Relaxed structures from a DFT study of O in place of N at the 180° domain wall on (11-20) in wurtzite AlN

They can include metastable forms and reference structures, such as a clean host or a free molecule. Learned potentials proposed many of the starting structures, and made any amorphous part.

The defect with the wall at one place (Al120N119O, charge +1), relaxed in r2SCAN+rVV10:
240
Lattice="9.9454 0 0 0 10.7515 0 -0.0003 2.6871 23.3518" pbc="T T T"
N 2.792 2.964 0.815
Al 4.707 2.977 0.823
N 7.765 2.964 0.815
Al 9.68 2.976 0.823
N 0.305 4.741 0.813
Al 2.221 4.728 0.822
N 5.278 4.741 0.814
Al 7.194 4.728 0.823
N 2.792 8.34 0.814
N 7.765 8.34 0.815
Al 4.707 8.353 0.823
Al 9.68 8.352 0.822
N 0.306 10.116 0.815
Al 2.221 10.104 0.823
N 5.278 10.116 0.815
Al 7.194 10.104 0.823
N 2.803 0.272 2.348
Al 4.694 0.271 2.345
N 7.776 0.272 2.348
Al 9.667 0.27 2.345
N 0.317 2.057 2.348
Al 2.208 2.058 2.344
N 5.29 2.057 2.348
Al 7.181 2.058 2.345
N 2.803 5.648 2.347
Al 4.694 5.647 2.344
N 7.776 5.648 2.347
Al 9.667 5.646 2.344
N 0.317 7.432 2.348
Al 2.208 7.434 2.344
N 5.29 7.433 2.348
Al 7.181 7.434 2.344
N 2.799 2.955 3.899
Al 4.697 2.957 3.898
N 7.772 2.955 3.899
Al 9.669 2.957 3.898
N 0.313 4.749 3.898
Al 2.21 4.747 3.897
N 5.285 4.75 3.899
Al 7.183 4.747 3.897
N 2.799 8.331 3.899
Al 4.697 8.333 3.898
N 7.772 8.331 3.899
Al 9.669 8.333 3.898
N 0.313 10.125 3.899
Al 2.211 10.123 3.898
N 5.285 10.125 3.899
Al 7.183 10.123 3.898
N 5.29 2.057 5.45
N 2.803 5.648 5.45
N 7.776 5.648 5.45
N 0.317 2.056 5.45
Al 2.208 2.058 5.452
Al 7.181 2.058 5.451
Al 4.694 5.646 5.451
Al 9.667 5.646 5.451
N 0.317 7.432 5.451
Al 2.208 7.434 5.452
N 5.29 7.433 5.451
Al 7.18 7.434 5.451
N 2.803 11.023 5.451
Al 4.694 11.022 5.452
N 7.776 11.023 5.45
Al 9.667 11.022 5.452
N 2.792 2.964 6.983
Al 4.707 2.977 6.973
N 7.765 2.964 6.983
Al 9.68 2.976 6.973
N 0.305 4.74 6.983
Al 2.221 4.728 6.972
N 5.278 4.741 6.983
Al 7.193 4.728 6.972
N 2.791 8.34 6.985
N 7.765 8.339 6.984
Al 4.707 8.353 6.973
Al 9.68 8.352 6.974
N 0.305 10.116 6.985
Al 2.221 10.104 6.974
N 5.278 10.116 6.983
Al 7.194 10.104 6.973
Al 2.894 2.04 8.614
Al 7.866 2.04 8.613
N 4.809 2.053 8.615
N 9.781 2.052 8.616
Al 0.408 5.663 8.612
N 2.322 5.652 8.615
Al 5.38 5.665 8.612
N 7.295 5.652 8.614
Al 2.894 7.416 8.614
N 4.809 7.429 8.616
Al 7.865 7.415 8.612
N 9.78 7.428 8.62
Al 0.407 11.041 8.614
N 2.322 11.027 8.617
Al 5.38 11.041 8.613
N 7.296 11.027 8.615
Al 0.424 2.958 10.134
N 2.314 2.96 10.148
Al 5.396 2.959 10.134
N 7.286 2.96 10.147
Al 2.912 4.744 10.132
N 4.801 4.746 10.148
Al 7.881 4.744 10.131
N 9.773 4.746 10.149
Al 0.425 8.337 10.131
Al 5.396 8.337 10.133
N 7.288 8.336 10.149
Al 2.911 10.123 10.136
N 4.801 10.121 10.148
Al 7.882 10.123 10.135
N 2.313 8.335 10.153
N 9.773 10.12 10.153
Al 2.909 2.063 11.693
N 4.806 2.062 11.697
Al 7.879 2.063 11.691
N 9.778 2.064 11.7
Al 0.431 5.641 11.683
N 2.323 5.646 11.696
Al 5.395 5.645 11.69
N 7.293 5.646 11.695
Al 2.914 7.433 11.69
N 4.81 7.44 11.7
Al 7.878 7.432 11.684
N 9.779 7.433 11.713
Al 0.423 11.027 11.691
N 2.319 11.018 11.702
Al 5.395 11.024 11.69
N 7.294 11.02 11.698
Al 0.425 2.957 13.242
N 2.32 2.965 13.249
Al 5.396 2.956 13.244
N 7.296 2.961 13.248
Al 7.879 4.747 13.235
Al 2.915 4.751 13.239
Al 5.402 8.338 13.238
Al 0.442 8.364 13.194
Al 2.915 10.132 13.247
N 4.811 10.121 13.248
Al 7.879 10.137 13.245
N 4.811 4.753 13.251
N 9.78 4.767 13.251
N 2.311 8.326 13.262
N 7.316 8.332 13.251
N 9.78 10.117 13.261
Al 2.914 2.067 14.798
N 4.81 2.062 14.798
Al 7.881 2.066 14.798
N 9.781 2.067 14.798
Al 0.443 5.59 14.798
Al 5.403 5.638 14.798
N 2.311 5.664 14.798
N 7.317 5.652 14.798
Al 2.941 7.439 14.798
N 4.831 7.438 14.798
Al 7.807 7.439 14.798
O 9.772 7.439 14.798
Al 0.432 11.034 14.798
N 2.325 11.024 14.798
Al 5.396 11.024 14.798
N 7.296 11.024 14.798
N 2.321 2.964 16.347
N 7.296 2.961 16.349
N 4.812 4.753 16.345
N 9.78 4.767 16.345
N 2.311 8.326 16.334
N 7.317 8.332 16.345
Al 2.916 10.132 16.349
N 4.812 10.121 16.348
N 9.78 10.117 16.336
Al 0.425 2.957 16.354
Al 5.396 2.956 16.352
Al 7.879 4.746 16.361
Al 2.916 4.751 16.357
Al 5.403 8.338 16.358
Al 0.443 8.364 16.402
Al 7.879 10.137 16.351
Al 2.909 2.063 17.905
N 4.807 2.062 17.898
Al 7.879 2.063 17.907
N 9.778 2.063 17.895
Al 0.431 5.64 17.915
N 2.324 5.646 17.899
Al 5.395 5.644 17.908
N 7.294 5.646 17.901
Al 2.915 7.434 17.908
N 4.811 7.439 17.895
Al 7.878 7.433 17.914
N 9.779 7.433 17.883
Al 0.423 11.026 17.908
N 2.319 11.019 17.895
Al 5.395 11.023 17.908
N 7.295 11.021 17.898
N 9.778 4.75 19.45
N 2.318 8.331 19.445
N 7.294 8.332 19.45
N 9.778 10.123 19.446
Al 0.422 2.956 19.458
N 2.318 2.955 19.451
Al 5.394 2.957 19.458
N 7.292 2.956 19.452
Al 2.91 4.746 19.46
N 4.806 4.75 19.451
Al 7.879 4.746 19.46
Al 0.423 8.334 19.46
Al 5.394 8.335 19.459
Al 2.909 10.125 19.456
N 4.806 10.125 19.451
Al 7.88 10.125 19.457
Al 0.423 5.645 21.015
N 2.313 5.648 21.001
Al 5.395 5.647 21.014
N 7.286 5.648 21.002
Al 2.909 7.433 21.012
N 4.8 7.433 21
Al 7.88 7.433 21.015
N 9.772 7.432 20.997
Al 0.423 11.023 21.013
N 2.313 11.022 21
Al 5.395 11.023 21.014
N 7.286 11.023 21.001
Al 2.909 12.809 21.013
N 4.799 12.808 21.002
Al 7.881 12.809 21.014
N 9.772 12.808 21
Al 0.407 2.976 22.535
N 2.322 2.963 22.534
Al 5.38 2.976 22.535
N 7.295 2.963 22.535
Al 2.894 4.727 22.535
N 4.809 4.74 22.534
Al 7.866 4.727 22.535
N 9.781 4.74 22.534
N 2.322 8.339 22.532
N 7.295 8.339 22.534
Al 0.407 8.352 22.534
Al 5.38 8.352 22.535
Al 2.893 10.103 22.534
N 4.809 10.116 22.534
Al 7.866 10.103 22.535
N 9.781 10.115 22.532

The defect with the wall at one place (Al120N119O, charge +1), relaxed in r2SCAN+rVV10:
240
Lattice="9.9454 0 0 0 10.7515 0 -0.0003 2.6871 23.3518" pbc="T T T"
N 2.805 2.964 0.821
Al 4.721 2.978 0.819
N 7.779 2.964 0.823
Al 9.694 2.978 0.82
N 0.32 4.741 0.822
Al 2.235 4.728 0.818
N 5.292 4.741 0.821
Al 7.207 4.728 0.819
N 2.805 8.341 0.82
N 7.779 8.341 0.821
Al 4.721 8.353 0.818
Al 9.693 8.352 0.818
N 0.32 10.116 0.826
Al 2.236 10.104 0.818
N 5.292 10.117 0.822
Al 7.206 10.104 0.82
Al 4.704 0.274 2.339
Al 9.676 0.274 2.337
Al 2.219 2.06 2.34
Al 7.19 2.06 2.342
Al 4.705 5.647 2.34
Al 9.677 5.647 2.339
Al 2.22 7.433 2.337
Al 7.189 7.432 2.338
N 2.812 0.273 2.355
N 7.787 0.272 2.359
N 0.327 2.057 2.359
N 5.3 2.058 2.354
N 2.814 5.649 2.353
N 7.787 5.648 2.354
N 0.328 7.434 2.355
N 5.299 7.434 2.354
N 2.806 2.957 3.904
Al 4.706 2.96 3.896
N 7.781 2.955 3.908
Al 9.677 2.964 3.897
N 0.322 4.753 3.906
Al 2.222 4.751 3.897
N 5.294 4.751 3.904
Al 7.191 4.751 3.899
N 2.807 8.334 3.901
Al 4.705 8.333 3.896
N 7.777 8.334 3.902
Al 9.67 8.329 3.889
N 0.321 10.122 3.918
Al 2.222 10.12 3.889
N 5.29 10.129 3.906
Al 7.186 10.122 3.896
Al 4.704 5.644 5.45
Al 9.675 5.645 5.449
Al 2.221 7.435 5.441
Al 7.184 7.439 5.445
Al 4.698 11.025 5.444
Al 9.658 11.053 5.4
N 0.32 2.053 5.467
Al 2.221 2.074 5.45
N 5.288 2.058 5.454
Al 7.185 2.068 5.453
N 2.804 5.649 5.454
N 7.78 5.653 5.455
N 5.288 7.441 5.457
N 0.32 7.455 5.457
N 2.783 11.02 5.457
N 7.789 11.015 5.468
N 2.804 2.96 7.004
Al 4.703 2.961 7.004
N 7.775 2.961 7.004
Al 9.668 2.97 7.004
N 0.319 4.756 7.004
Al 2.219 4.754 7.004
N 5.29 4.75 7.004
Al 7.186 4.755 7.004
N 2.782 8.339 7.004
Al 4.697 8.326 7.004
Al 9.657 8.277 7.004
N 7.788 8.352 7.004
O 0.328 10.127 7.005
Al 2.293 10.127 7.004
N 5.268 10.126 7.004
Al 7.159 10.127 7.004
N 0.319 2.053 8.542
N 7.789 11.014 8.54
Al 2.22 2.074 8.558
N 5.288 2.058 8.555
Al 7.184 2.068 8.555
N 2.804 5.649 8.555
Al 4.703 5.644 8.559
Al 9.675 5.645 8.56
N 7.779 5.652 8.553
Al 2.221 7.434 8.567
N 5.288 7.441 8.551
Al 7.184 7.439 8.563
N 0.32 7.455 8.551
N 2.783 11.02 8.551
Al 4.697 11.026 8.565
Al 9.657 11.052 8.608
N 2.805 2.957 10.104
Al 4.705 2.959 10.114
N 7.781 2.956 10.101
Al 9.677 2.963 10.114
N 5.293 4.75 10.104
N 0.322 4.751 10.101
Al 2.221 4.751 10.114
Al 7.191 4.751 10.111
N 2.806 8.334 10.107
Al 4.705 8.332 10.114
N 7.776 8.334 10.105
Al 9.669 8.329 10.121
N 0.321 10.121 10.09
Al 2.221 10.121 10.121
N 5.289 10.128 10.102
Al 7.185 10.122 10.114
N 0.322 2.06 11.652
Al 2.22 2.062 11.664
N 5.294 2.062 11.657
Al 7.191 2.062 11.662
N 2.808 5.644 11.658
Al 4.707 5.645 11.664
N 7.782 5.644 11.657
Al 9.678 5.644 11.664
N 0.322 7.438 11.656
Al 2.221 7.434 11.666
N 5.294 7.438 11.657
Al 7.19 7.434 11.666
N 2.807 11.02 11.656
Al 4.706 11.023 11.665
N 7.782 11.019 11.651
Al 9.677 11.023 11.667
N 2.814 2.96 13.207
Al 4.705 2.96 13.22
N 7.788 2.959 13.206
Al 9.678 2.959 13.219
N 0.329 4.744 13.206
Al 2.219 4.746 13.22
N 5.301 4.745 13.208
Al 7.191 4.745 13.219
N 2.814 8.336 13.208
Al 4.705 8.335 13.22
N 7.787 8.336 13.207
Al 9.677 8.333 13.221
N 0.328 10.12 13.203
Al 2.22 10.121 13.221
N 5.301 10.121 13.206
Al 7.191 10.121 13.218
Al 2.235 2.04 14.741
Al 7.207 2.04 14.74
N 0.32 2.052 14.738
N 5.292 2.053 14.74
N 2.805 5.652 14.741
Al 4.721 5.665 14.741
N 7.779 5.652 14.74
Al 9.693 5.664 14.74
N 0.319 7.428 14.74
Al 2.235 7.415 14.741
N 5.292 7.429 14.74
Al 7.207 7.415 14.741
N 2.805 11.028 14.74
Al 4.721 11.041 14.741
N 7.779 11.027 14.738
Al 9.693 11.04 14.739
Al 0.421 2.976 16.38
N 2.336 2.964 16.372
Al 5.394 2.977 16.381
N 7.309 2.964 16.372
Al 2.907 4.728 16.381
N 4.823 4.74 16.373
Al 7.88 4.728 16.38
N 9.795 4.74 16.372
N 2.336 8.34 16.373
N 7.309 8.34 16.372
Al 0.421 8.352 16.381
Al 5.394 8.352 16.381
Al 2.907 10.103 16.381
N 4.823 10.116 16.372
Al 7.88 10.104 16.379
N 9.796 10.116 16.371
Al 0.434 5.646 17.902
N 2.325 5.647 17.905
Al 5.407 5.646 17.902
N 7.298 5.647 17.905
Al 2.921 7.433 17.902
N 4.811 7.432 17.905
Al 7.893 7.434 17.902
N 9.784 7.432 17.905
Al 0.434 11.022 17.901
N 2.325 11.023 17.905
Al 5.407 11.022 17.902
N 7.298 11.023 17.905
Al 2.92 12.809 17.902
N 4.811 12.808 17.905
Al 7.893 12.809 17.902
N 9.784 12.808 17.905
Al 0.432 2.957 19.456
N 2.329 2.955 19.457
Al 5.404 2.957 19.456
N 7.302 2.955 19.457
Al 2.918 4.747 19.456
N 4.816 4.749 19.457
Al 7.891 4.747 19.456
N 9.788 4.749 19.457
Al 0.432 8.333 19.455
N 2.329 8.33 19.456
Al 5.404 8.333 19.455
N 7.302 8.331 19.457
Al 2.918 10.122 19.455
N 4.816 10.125 19.456
Al 7.891 10.123 19.455
N 9.788 10.125 19.456
Al 0.434 5.646 21.01
N 2.325 5.647 21.008
Al 5.407 5.646 21.009
N 7.298 5.647 21.008
Al 2.921 7.433 21.009
N 4.811 7.432 21.008
Al 7.893 7.433 21.009
N 9.784 7.432 21.008
Al 0.435 11.022 21.009
N 2.325 11.023 21.007
Al 5.407 11.022 21.009
N 7.298 11.024 21.008
Al 2.921 12.809 21.009
N 4.812 12.808 21.008
Al 7.893 12.809 21.01
N 9.784 12.808 21.009
Al 0.421 2.976 22.531
N 2.336 2.963 22.541
Al 5.394 2.977 22.531
N 7.31 2.963 22.543
Al 2.907 4.728 22.53
N 4.823 4.74 22.541
Al 7.88 4.728 22.532
N 9.796 4.74 22.543
N 2.336 8.339 22.54
N 7.309 8.339 22.541
Al 0.421 8.352 22.53
Al 5.394 8.352 22.53
Al 2.908 10.103 22.529
N 4.823 10.116 22.541
Al 7.88 10.103 22.53
N 9.796 10.116 22.541

The defect with the wall at one place (Al120N119O, charge +1), relaxed in r2SCAN+rVV10:
240
Lattice="9.9454 0 0 0 10.7515 0 -0.0003 2.6871 23.3518" pbc="T T T"
N 2.794 2.964 0.817
Al 4.71 2.977 0.82
N 7.768 2.964 0.817
Al 9.683 2.976 0.821
N 0.308 4.74 0.817
Al 2.224 4.728 0.821
N 5.281 4.74 0.816
Al 7.196 4.728 0.82
N 2.795 8.34 0.816
N 7.768 8.34 0.816
Al 4.71 8.353 0.82
Al 9.683 8.352 0.82
N 0.308 10.116 0.816
Al 2.224 10.104 0.82
N 5.281 10.116 0.816
Al 7.196 10.104 0.82
N 2.806 0.272 2.349
Al 4.696 0.271 2.341
N 7.778 0.272 2.349
Al 9.669 0.271 2.341
Al 2.21 2.058 2.342
N 5.292 2.057 2.349
Al 7.183 2.058 2.342
N 2.805 5.648 2.35
Al 4.696 5.647 2.342
N 7.779 5.648 2.349
Al 9.669 5.646 2.342
N 0.319 7.432 2.349
Al 2.21 7.434 2.342
N 5.292 7.433 2.349
Al 7.183 7.434 2.341
N 0.319 2.057 2.351
N 2.8 2.955 3.902
Al 4.698 2.958 3.895
N 7.774 2.955 3.901
Al 9.671 2.958 3.896
N 0.315 4.749 3.902
Al 2.212 4.747 3.896
N 5.287 4.75 3.901
Al 7.185 4.747 3.895
N 2.801 8.331 3.901
Al 4.699 8.333 3.895
N 7.774 8.331 3.9
Al 9.671 8.333 3.895
N 0.315 10.125 3.901
Al 2.212 10.123 3.894
N 5.287 10.126 3.9
Al 7.185 10.123 3.894
Al 7.181 2.057 5.447
Al 4.696 5.647 5.449
Al 9.668 5.647 5.45
Al 2.21 7.434 5.449
Al 7.182 7.434 5.448
Al 4.695 11.023 5.448
Al 9.668 11.021 5.448
N 0.318 2.056 5.456
Al 2.21 2.058 5.451
N 5.291 2.058 5.452
N 2.804 5.647 5.453
N 7.778 5.647 5.451
N 0.319 7.432 5.452
N 5.291 7.433 5.451
N 2.805 11.025 5.45
N 7.777 11.024 5.451
N 2.792 2.965 6.989
Al 4.709 2.98 6.97
N 7.767 2.963 6.986
Al 9.678 2.979 6.97
N 0.305 4.74 6.99
Al 2.223 4.73 6.973
N 5.28 4.742 6.984
Al 7.195 4.73 6.97
N 2.792 8.339 6.984
N 7.765 8.34 6.983
Al 4.708 8.352 6.971
Al 9.68 8.352 6.97
N 0.307 10.117 6.984
Al 2.225 10.102 6.968
N 5.277 10.117 6.984
Al 7.192 10.102 6.968
Al 2.904 2.038 8.612
Al 7.861 2.036 8.605
N 9.777 2.048 8.631
N 4.816 2.056 8.617
Al 0.409 5.672 8.612
N 2.322 5.652 8.62
Al 5.382 5.667 8.611
N 7.299 5.652 8.615
Al 2.896 7.419 8.615
N 4.811 7.43 8.615
Al 7.864 7.419 8.612
N 9.78 7.433 8.618
Al 0.416 11.038 8.605
N 2.327 11.03 8.614
Al 5.381 11.039 8.611
N 7.297 11.028 8.613
Al 0.444 2.993 10.083
Al 5.403 2.965 10.132
N 7.309 2.96 10.15
N 4.805 4.743 10.146
Al 2.916 4.754 10.14
Al 7.88 4.759 10.138
Al 0.426 8.335 10.136
N 2.314 8.344 10.147
Al 5.397 8.334 10.137
N 7.289 8.34 10.146
Al 2.916 10.124 10.132
N 4.804 10.125 10.15
Al 7.88 10.119 10.128
N 9.774 10.139 10.149
N 2.306 2.954 10.159
N 9.774 4.739 10.158
Al 2.939 2.063 11.696
N 4.829 2.063 11.694
Al 7.805 2.063 11.695
O 9.77 2.064 11.694
N 2.323 5.648 11.694
Al 5.395 5.649 11.696
N 7.294 5.647 11.694
Al 0.431 5.659 11.696
Al 2.912 7.443 11.696
N 4.808 7.439 11.694
Al 7.88 7.442 11.696
N 9.779 7.444 11.694
Al 0.441 10.966 11.695
N 2.309 11.039 11.694
Al 5.401 11.015 11.696
N 7.315 11.026 11.694
N 2.31 2.951 13.231
N 7.316 2.957 13.242
N 4.811 4.745 13.245
N 9.779 4.741 13.233
Al 2.914 4.756 13.246
Al 7.878 4.762 13.248
Al 0.424 8.333 13.25
N 2.319 8.341 13.244
Al 5.395 8.331 13.249
N 7.295 8.337 13.245
N 4.811 10.128 13.241
N 9.779 10.143 13.242
Al 0.441 2.988 13.298
Al 5.401 2.962 13.255
Al 2.914 10.127 13.253
Al 7.878 10.122 13.258
Al 2.914 2.058 14.805
N 4.81 2.064 14.792
Al 7.878 2.057 14.811
N 9.779 2.057 14.78
N 2.319 5.644 14.791
Al 5.395 5.647 14.805
N 7.294 5.645 14.795
Al 0.423 5.651 14.804
Al 2.909 7.439 14.802
N 4.806 7.438 14.795
Al 7.878 7.439 14.804
N 9.778 7.439 14.792
Al 0.43 11.017 14.811
N 2.323 11.022 14.796
Al 5.395 11.02 14.805
N 7.293 11.022 14.797
N 2.318 2.956 16.342
N 7.293 2.957 16.346
N 4.806 4.749 16.347
N 9.778 4.747 16.342
N 2.318 8.332 16.347
N 7.292 8.333 16.348
N 4.806 10.125 16.347
N 9.778 10.125 16.346
Al 0.423 2.958 16.358
Al 5.394 2.959 16.357
Al 2.909 4.75 16.354
Al 7.88 4.75 16.355
Al 0.422 8.332 16.356
Al 5.394 8.332 16.355
Al 2.91 10.122 16.358
Al 7.879 10.123 16.358
Al 2.907 2.06 17.906
N 4.804 2.061 17.898
Al 7.878 2.06 17.908
N 9.777 2.059 17.895
Al 0.42 5.644 17.906
N 2.317 5.644 17.898
Al 5.393 5.645 17.908
N 7.291 5.644 17.899
Al 2.906 7.436 17.907
N 4.804 7.436 17.9
Al 7.878 7.436 17.908
N 9.777 7.435 17.899
Al 0.421 11.018 17.908
N 2.318 11.02 17.899
Al 5.393 11.02 17.908
N 7.291 11.021 17.9
Al 0.42 2.957 19.455
N 2.317 2.955 19.451
Al 5.392 2.957 19.456
N 7.29 2.956 19.452
Al 2.906 4.747 19.455
N 4.804 4.749 19.453
Al 7.879 4.748 19.456
N 9.776 4.748 19.451
Al 0.42 8.332 19.456
N 2.317 8.331 19.453
Al 5.392 8.333 19.456
N 7.29 8.331 19.453
Al 2.906 10.123 19.456
N 4.804 10.125 19.453
Al 7.879 10.123 19.457
N 9.776 10.124 19.452
Al 0.423 5.646 21.011
N 2.313 5.647 21.003
Al 5.395 5.647 21.012
N 7.286 5.647 21.003
Al 2.909 7.433 21.011
N 4.8 7.432 21.003
Al 7.881 7.433 21.012
N 9.772 7.432 21.003
Al 0.423 11.022 21.012
N 2.313 11.023 21.003
Al 5.395 11.022 21.012
N 7.286 11.023 21.004
Al 2.909 12.809 21.011
N 4.8 12.808 21.003
Al 7.881 12.809 21.011
N 9.772 12.808 21.002
Al 0.409 2.976 22.532
N 2.324 2.964 22.535
Al 5.381 2.976 22.532
N 7.297 2.964 22.536
Al 2.895 4.728 22.532
N 4.81 4.74 22.536
Al 7.868 4.728 22.532
N 9.783 4.74 22.536
N 2.324 8.339 22.536
N 7.297 8.339 22.536
Al 0.409 8.351 22.532
Al 5.381 8.352 22.532
Al 2.895 10.103 22.532
N 4.81 10.116 22.536
Al 7.868 10.103 22.532
N 9.783 10.115 22.536

The defect with the wall at one place (Al120N119O, charge +1), relaxed in r2SCAN+rVV10:
240
Lattice="9.9454 0 0 0 10.7515 0 -0.0003 2.6871 23.3518" pbc="T T T"
N 2.795 2.964 0.817
Al 4.711 2.977 0.821
N 7.769 2.965 0.816
Al 9.684 2.976 0.821
N 0.309 4.74 0.817
Al 2.224 4.728 0.821
N 5.282 4.74 0.816
Al 7.197 4.728 0.82
N 2.795 8.34 0.817
N 7.768 8.34 0.816
Al 4.711 8.352 0.82
Al 9.684 8.352 0.82
N 0.309 10.116 0.816
Al 2.224 10.104 0.82
N 5.282 10.116 0.816
Al 7.197 10.104 0.82
N 2.807 0.272 2.349
Al 4.697 0.271 2.341
N 7.779 0.272 2.348
Al 9.67 0.271 2.34
Al 2.211 2.058 2.342
N 5.293 2.057 2.349
Al 7.184 2.058 2.34
Al 4.697 5.647 2.341
N 7.779 5.648 2.349
Al 9.67 5.646 2.342
N 0.321 7.432 2.349
Al 2.211 7.433 2.341
N 5.293 7.433 2.349
Al 7.184 7.433 2.341
N 0.321 2.057 2.35
N 2.807 5.648 2.35
N 2.802 2.956 3.901
Al 4.7 2.957 3.897
N 7.776 2.956 3.899
Al 9.674 2.957 3.897
N 0.316 4.748 3.901
Al 2.214 4.748 3.898
N 5.289 4.749 3.9
Al 7.187 4.748 3.897
N 2.803 8.331 3.9
Al 4.701 8.332 3.897
N 7.776 8.331 3.899
Al 9.673 8.332 3.897
N 0.317 10.124 3.899
Al 2.215 10.123 3.897
N 5.289 10.125 3.899
Al 7.187 10.123 3.895
Al 2.215 2.06 5.445
Al 7.185 2.059 5.441
Al 4.7 5.645 5.444
Al 9.673 5.645 5.445
Al 2.214 7.435 5.445
Al 7.186 7.435 5.442
Al 4.7 11.02 5.443
Al 9.673 11.019 5.441
N 0.317 2.06 5.457
N 5.288 2.061 5.455
N 2.802 5.643 5.455
N 7.776 5.643 5.454
N 0.317 7.436 5.454
N 5.288 7.437 5.453
N 2.802 11.02 5.454
N 7.775 11.02 5.452
N 2.804 2.959 7.01
Al 4.697 2.96 7.001
N 7.779 2.961 7.001
Al 9.666 2.962 6.996
N 0.319 4.744 7.009
Al 2.211 4.748 7.003
N 5.291 4.745 7.003
Al 7.181 4.747 6.999
N 2.805 8.335 7.005
Al 4.696 8.334 7.001
N 7.779 8.335 7.002
Al 9.669 8.333 6.999
N 0.321 10.12 7.003
Al 2.213 10.12 7
N 5.291 10.121 7.003
Al 7.181 10.118 6.995
Al 2.227 2.034 8.524
Al 7.199 2.035 8.511
N 0.299 2.051 8.546
N 5.287 2.055 8.538
N 2.792 5.651 8.541
Al 4.709 5.666 8.522
N 7.766 5.652 8.536
Al 9.678 5.669 8.522
N 0.305 7.431 8.539
Al 2.224 7.419 8.526
N 5.279 7.429 8.536
Al 7.193 7.418 8.521
N 2.797 11.029 8.537
Al 4.714 11.041 8.522
N 7.766 11.025 8.53
Al 9.677 11.036 8.512
Al 0.418 3.011 10.122
N 2.302 2.963 10.183
Al 5.394 2.98 10.16
N 7.33 2.958 10.162
Al 2.901 4.734 10.171
N 4.816 4.735 10.165
Al 7.86 4.742 10.167
N 9.775 4.739 10.181
N 2.321 8.349 10.168
N 7.299 8.343 10.164
Al 0.408 8.356 10.165
Al 5.382 8.351 10.166
Al 2.902 10.107 10.164
N 4.816 10.121 10.168
Al 7.862 10.102 10.157
N 9.781 10.136 10.168
Al 2.938 2.063 11.69
N 4.823 2.06 11.694
Al 7.81 2.06 11.693
O 9.764 2.06 11.694
Al 0.431 5.662 11.691
N 2.317 5.652 11.696
Al 5.394 5.651 11.691
N 7.286 5.651 11.697
Al 2.912 7.441 11.691
N 4.801 7.434 11.696
Al 7.88 7.439 11.691
N 9.773 7.441 11.697
Al 0.443 10.969 11.692
N 2.305 11.044 11.696
Al 5.402 11.017 11.692
N 7.309 11.03 11.697
N 2.31 2.951 13.232
N 7.314 2.956 13.24
N 4.809 4.746 13.245
N 9.778 4.743 13.233
Al 2.913 4.756 13.248
Al 7.877 4.761 13.249
N 2.318 8.34 13.243
N 7.293 8.336 13.245
N 4.81 10.129 13.241
N 9.778 10.145 13.241
Al 0.442 2.993 13.304
Al 5.4 2.962 13.256
Al 0.423 8.334 13.252
Al 5.394 8.332 13.25
Al 2.914 10.126 13.256
Al 7.877 10.121 13.259
Al 2.914 2.059 14.805
N 4.81 2.064 14.792
Al 7.877 2.057 14.811
N 9.778 2.058 14.781
N 2.317 5.644 14.792
Al 5.393 5.647 14.804
N 7.293 5.645 14.795
Al 0.422 5.652 14.805
Al 2.908 7.44 14.801
N 4.805 7.438 14.795
Al 7.877 7.439 14.803
N 9.776 7.44 14.793
Al 0.429 11.017 14.811
N 2.322 11.023 14.797
Al 5.394 11.02 14.805
N 7.292 11.022 14.797
N 2.318 2.957 16.342
N 7.293 2.957 16.346
N 4.805 4.749 16.347
N 9.778 4.748 16.343
N 2.318 8.332 16.347
N 7.291 8.333 16.349
N 4.805 10.125 16.347
N 9.777 10.125 16.346
Al 0.422 2.959 16.36
Al 5.393 2.959 16.357
Al 2.908 4.751 16.354
Al 7.879 4.751 16.356
Al 0.421 8.332 16.357
Al 5.393 8.332 16.356
Al 2.909 10.123 16.358
Al 7.878 10.123 16.359
Al 2.906 2.06 17.907
N 4.804 2.061 17.898
Al 7.877 2.06 17.909
N 9.776 2.059 17.896
Al 0.42 5.645 17.907
N 2.317 5.644 17.898
Al 5.392 5.645 17.908
N 7.29 5.644 17.899
Al 2.906 7.436 17.907
N 4.803 7.436 17.9
Al 7.878 7.436 17.908
N 9.776 7.436 17.899
Al 0.42 11.019 17.909
N 2.317 11.021 17.9
Al 5.392 11.02 17.908
N 7.29 11.021 17.901
Al 0.42 2.957 19.456
N 2.317 2.955 19.451
Al 5.392 2.958 19.456
N 7.29 2.956 19.453
Al 2.906 4.748 19.456
N 4.804 4.749 19.453
Al 7.878 4.748 19.456
N 9.776 4.748 19.451
Al 0.42 8.332 19.456
N 2.317 8.331 19.453
Al 5.392 8.333 19.456
N 7.29 8.332 19.453
Al 2.906 10.123 19.457
N 4.804 10.125 19.453
Al 7.878 10.123 19.457
N 9.776 10.124 19.453
Al 0.423 5.646 21.011
N 2.313 5.647 21.003
Al 5.395 5.647 21.012
N 7.286 5.647 21.003
Al 2.909 7.433 21.012
N 4.8 7.432 21.003
Al 7.882 7.433 21.012
N 9.772 7.432 21.003
Al 0.423 11.022 21.012
N 2.313 11.023 21.003
Al 5.395 11.022 21.012
N 7.286 11.023 21.004
Al 2.909 12.809 21.011
N 4.8 12.808 21.003
Al 7.882 12.809 21.012
N 9.772 12.808 21.002
Al 0.409 2.976 22.532
N 2.324 2.964 22.535
Al 5.382 2.976 22.532
N 7.297 2.964 22.536
Al 2.895 4.728 22.532
N 4.811 4.74 22.536
Al 7.868 4.728 22.532
N 9.784 4.74 22.536
N 2.324 8.339 22.536
N 7.297 8.34 22.536
Al 0.409 8.351 22.533
Al 5.382 8.352 22.532
Al 2.895 10.103 22.532
N 4.811 10.116 22.536
Al 7.868 10.103 22.532
N 9.784 10.115 22.536
